Relaxed surfaces of CrAlO3 (R-3)

Miller indices refer to the conventional cell with roughly a = 4.8 Å, c = 13.4 Å. A slab's termination, or an adsorbate's site, needn't be the most stable one. Unless it was free, the lattice is the bulk crystal's, which may come from another functional.

A (01-12) slab (12 Al, 12 Cr and 36 O atoms), relaxed in r2SCAN:
60
Lattice="4.8451 0 0 0 10.5438 0 0 0 23.6507" pbc="T T F"
O 4.139 2.583 7.191
O 4.139 7.854 7.191
O 3.262 0.018 7.269
O 3.262 5.29 7.269
Cr 2.555 3.544 7.618
Cr 2.555 8.816 7.618
Al 4.747 0.89 7.696
Al 4.747 6.162 7.696
O 1.477 1.933 8.194
O 0.957 4.709 8.162
O 1.477 7.205 8.194
O 0.957 9.98 8.162
Al 2.411 0.517 8.935
Cr 0.016 3.126 8.925
Al 2.411 5.789 8.935
Cr 0.016 8.398 8.925
O 4.057 1.311 9.384
O 3.122 3.966 9.403
O 4.057 6.583 9.384
O 3.122 9.238 9.403
O 1.705 0.437 10.663
O 1.705 5.709 10.663
O 0.787 3.128 10.776
O 0.787 8.4 10.776
Al 2.415 3.917 11.119
Al 2.415 9.189 11.119
Cr 0.007 1.321 11.16
Cr 0.007 6.593 11.16
O 3.37 2.497 11.83
O 3.898 5.001 11.821
O 3.37 7.769 11.83
O 3.898 10.273 11.821
Cr 2.416 0.905 12.491
Al 0.007 3.581 12.532
Cr 2.416 6.177 12.491
Al 0.007 8.853 12.532
O 1.635 4.37 12.874
O 1.635 9.642 12.874
O 0.717 1.789 12.988
O 0.717 7.061 12.988
O 4.145 3.532 14.247
O 4.145 8.804 14.247
O 3.211 0.916 14.266
O 3.211 6.187 14.266
Al 0.012 1.709 14.716
Cr 2.407 4.372 14.726
Al 0.012 6.981 14.716
Cr 2.407 9.644 14.726
O 0.946 0.294 15.456
O 1.465 2.79 15.488
O 0.946 5.566 15.456
O 1.465 8.062 15.488
Al 2.521 1.336 15.954
Cr 4.713 3.954 16.033
Al 2.521 6.608 15.954
Cr 4.713 9.226 16.033
O 4.005 2.208 16.381
O 4.005 7.48 16.381
O 3.129 4.916 16.46
O 3.129 10.188 16.46

A (0001) slab (8 Al, 8 Cr and 24 O atoms), relaxed in r2SCAN:
40
Lattice="4.8451 0 0 -2.4225 4.196 0 0 0 31.685" pbc="T T F"
Al 0 2.797 7.853
O 1.536 0.036 7.971
O 4.046 1.312 7.971
O 1.686 2.848 7.971
Cr 2.423 1.399 8.987
Cr 0 0 9.194
O 3.141 0.068 10.288
O 0.911 1.442 10.288
O 3.216 2.686 10.288
Al 0 2.797 11.162
Al 2.423 1.399 11.599
O -0.783 1.536 12.449
O 1.483 2.75 12.449
O -0.701 4.106 12.449
Cr 0 0 13.415
Cr 0 2.797 13.804
O 3.364 0.041 14.77
O 0.776 1.262 14.77
O 3.128 2.893 14.77
Al 2.423 1.399 15.608
Al 0 0 16.077
O 1.647 0.136 16.915
O 3.903 1.358 16.915
O 1.717 2.701 16.915
Cr 0 2.797 17.881
Cr 2.423 1.399 18.27
O 0.701 1.489 19.236
O -1.483 2.845 19.236
O 0.783 4.058 19.236
Al 0 0 20.086
Al 0 2.797 20.523
O -0.718 1.331 21.397
O 1.629 2.909 21.397
O -0.911 4.153 21.397
Cr 2.423 1.399 22.491
Cr 0 0 22.698
O 3.222 0.087 23.714
O 0.887 1.362 23.714
O 3.159 2.747 23.714
Al 0 2.797 23.832

A (2-1-13) slab (20 Al, 20 Cr and 60 O atoms), relaxed in r2SCAN:
100
Lattice="8.3919 0 0 -2.7973 10.1659 0 0 0 24.747" pbc="T T F"
Cr 5.396 2.283 7.506
Cr 3.998 7.366 7.506
O 5.478 0.506 7.761
O 4.079 5.589 7.761
O 2.671 0.37 7.935
O 1.272 5.453 7.935
O 0.14 0.388 7.957
O -1.259 5.471 7.957
O 1.426 3.033 8.117
O 0.028 8.116 8.117
O 7.033 2.792 8.214
Al -0.008 4.118 8.152
O 5.634 7.875 8.214
Al -1.406 9.201 8.152
O 4.035 3.044 8.313
Al 2.686 4.401 8.295
O 2.636 8.127 8.313
Al 1.287 9.484 8.295
Cr 7.057 0.909 9.031
Cr 5.658 5.992 9.031
Cr 1.427 1.368 9.094
Cr 0.028 6.451 9.094
O -0.086 4.489 9.981
O -1.484 9.572 9.981
O 2.92 4.425 10.105
O 5.514 4.379 10.144
O 1.521 9.508 10.105
O 4.115 9.462 10.144
Al 4.17 2.913 10.178
Al 2.771 7.996 10.178
O 5.69 1.848 10.304
O 4.291 6.931 10.304
O -0.148 1.818 10.362
Al 6.986 3.289 10.423
O -1.546 6.901 10.362
Al 5.588 8.372 10.423
O 2.826 1.73 10.533
O 1.428 6.813 10.533
Cr 1.373 4.933 11.212
Cr -0.026 10.016 11.212
Cr 5.602 0.18 11.381
Cr 4.203 5.263 11.381
O 4.147 3.364 12.074
O 2.749 8.447 12.074
Al 0.018 1.747 12.236
O 7.123 3.241 12.237
Al -1.38 6.83 12.236
O 5.724 8.323 12.237
O 1.299 3.24 12.256
O -0.1 8.323 12.256
O 1.499 0.688 12.491
O 4.066 0.688 12.51
Al 2.779 2.181 12.511
O 0.1 5.771 12.491
O 2.668 5.771 12.51
Al 1.38 7.264 12.511
O 7.042 0.564 12.673
O 5.643 5.647 12.673
Cr 5.588 3.748 13.366
Cr 4.189 8.831 13.366
Cr 0.026 4.078 13.535
Cr -1.373 9.161 13.535
O -0.029 2.198 14.214
O -1.428 7.281 14.214
Al 4.203 0.639 14.324
Al 2.804 5.722 14.324
O 2.945 2.11 14.385
O 5.499 2.08 14.443
O 1.546 7.193 14.385
O 4.101 7.163 14.443
Al 7.019 1.015 14.569
O 4.277 4.633 14.603
O 6.871 4.586 14.642
Al 5.621 6.098 14.569
O 2.878 9.716 14.603
O 5.472 9.669 14.642
O 1.484 4.522 14.766
O 0.086 9.605 14.766
Cr 1.37 2.56 15.653
Cr 4.133 3.019 15.716
Cr -0.028 7.643 15.653
Cr 2.734 8.102 15.716
O 7.154 0.884 16.434
O 5.756 5.967 16.434
O 4.157 1.136 16.533
Al 7.105 4.61 16.452
O 2.758 6.219 16.533
Al 5.706 9.693 16.452
O 1.371 0.895 16.63
Al 1.406 4.894 16.595
O -0.028 5.978 16.63
Al 0.008 9.977 16.595
O 2.657 3.541 16.79
O 0.127 3.559 16.812
O -1.272 8.642 16.812
O 1.259 8.624 16.79
O 5.712 3.422 16.985
O 4.313 8.505 16.985
Cr 5.793 1.646 17.241
Cr 4.394 6.729 17.241

A (10-17) slab (24 Al, 24 Cr and 72 O atoms), relaxed in r2SCAN:
120
Lattice="4.8451 0 0 0 21.5243 0 0 0 27.4613" pbc="T T F"
O 0.951 1.381 7.208
O 3.21 2.688 7.607
Al 2.461 4.14 8.104
Cr 2.367 1.006 8.249
O 0.765 4.186 8.265
Cr 0.054 2.372 8.461
O 1.747 20.572 8.601
O 3.278 5.457 8.838
O 0.867 16.159 9.018
O 4.181 0.673 9.264
O 0.761 6.744 9.394
O 3.111 17.517 9.426
Al 2.359 19.101 9.497
Al 0.226 20.693 9.563
O 1.552 1.962 9.793
Cr 0.008 4.982 9.899
Al 4.833 8.141 9.986
Cr 2.3 15.783 10.045
O 3.134 8.185 10.085
O 0.692 18.922 10.101
O 4.07 3.144 10.275
Cr 2.416 6.392 10.308
Cr 4.786 17.082 10.299
O 1.695 13.785 10.427
O 3.413 20.052 10.604
O 0.809 9.467 10.683
Al 0.004 1.5 10.937
O 1.718 4.639 10.958
Al 2.447 2.944 11.108
O 4.114 15.369 11.066
O 3.117 10.764 11.239
O 0.744 21.295 11.216
Al 2.331 12.327 11.326
Al 0.174 13.873 11.396
O 3.934 5.918 11.537
O 1.473 16.628 11.61
Cr 2.383 8.966 11.743
O 3.228 1.252 11.811
O 0.673 12.099 11.926
Cr 4.83 19.517 11.894
O 1.619 7.085 12.045
Cr 2.461 20.99 12.093
Cr 4.755 10.301 12.176
O 4.039 17.758 12.153
O 0.959 2.376 12.271
O 3.394 13.229 12.439
Al 2.459 5.345 12.698
O 4.101 8.526 12.774
Al 4.811 16.146 12.798
O 1.729 19.25 12.761
O 3.143 3.607 12.863
Al 4.844 6.805 12.916
Al 2.401 17.546 12.93
O 0.706 14.439 13.053
O 1.457 9.775 13.377
O 3.917 20.458 13.355
Cr 2.423 1.843 13.514
O 0.817 5.094 13.506
O 3.181 15.89 13.647
Cr 0.04 3.306 13.719
Cr 4.806 12.652 13.742
O 1.664 0.068 13.815
Cr 2.422 14.115 13.947
O 4.028 10.864 13.955
O 3.388 6.183 14.084
O 0.928 17.025 14.107
O 4.139 1.519 14.408
Al 0.001 9.153 14.546
Al 2.444 19.937 14.531
O 1.702 12.351 14.598
O 0.744 7.432 14.687
O 3.116 18.232 14.7
Al 0.034 21.337 14.663
Al 2.387 10.613 14.763
O 1.451 2.729 15.022
O 3.886 13.583 15.19
Cr 0.09 5.657 15.285
O 0.806 19.725 15.308
O 3.226 8.873 15.417
Cr 2.384 16.493 15.368
O 4.172 3.859 15.535
O 1.617 14.706 15.65
Cr 0.015 17.966 15.567
Cr 2.462 6.992 15.718
O 0.912 10.04 15.924
O 3.373 20.854 15.851
Al 4.671 2.085 16.065
Al 2.514 3.631 16.135
O 1.728 5.194 16.222
O 4.101 16.187 16.245
O 0.731 0.589 16.395
Al 2.398 13.014 16.354
O 3.127 11.319 16.504
Al 4.841 14.458 16.524
O 4.036 6.491 16.779
O 1.432 17.431 16.857
O 3.15 2.174 17.034
Cr 2.429 9.566 17.154
O 0.775 12.814 17.187
Cr 0.06 20.4 17.163
Cr 2.546 0.175 17.417
O 1.711 7.773 17.376
O 4.153 18.56 17.361
Al 0.012 7.817 17.475
Cr 4.837 10.977 17.562
O 3.293 13.997 17.668
Al 4.619 16.789 17.898
Al 2.486 18.382 17.964
O 1.734 19.966 18.036
O 4.084 9.214 18.068
O 0.664 15.285 18.198
O 3.978 21.323 18.443
O 1.567 10.501 18.623
O 3.098 16.91 18.86
Cr 4.791 13.586 19.001
O 4.08 11.772 19.197
Cr 2.478 14.952 19.213
Al 2.384 11.818 19.357
O 1.635 13.27 19.854
O 3.894 14.577 20.253
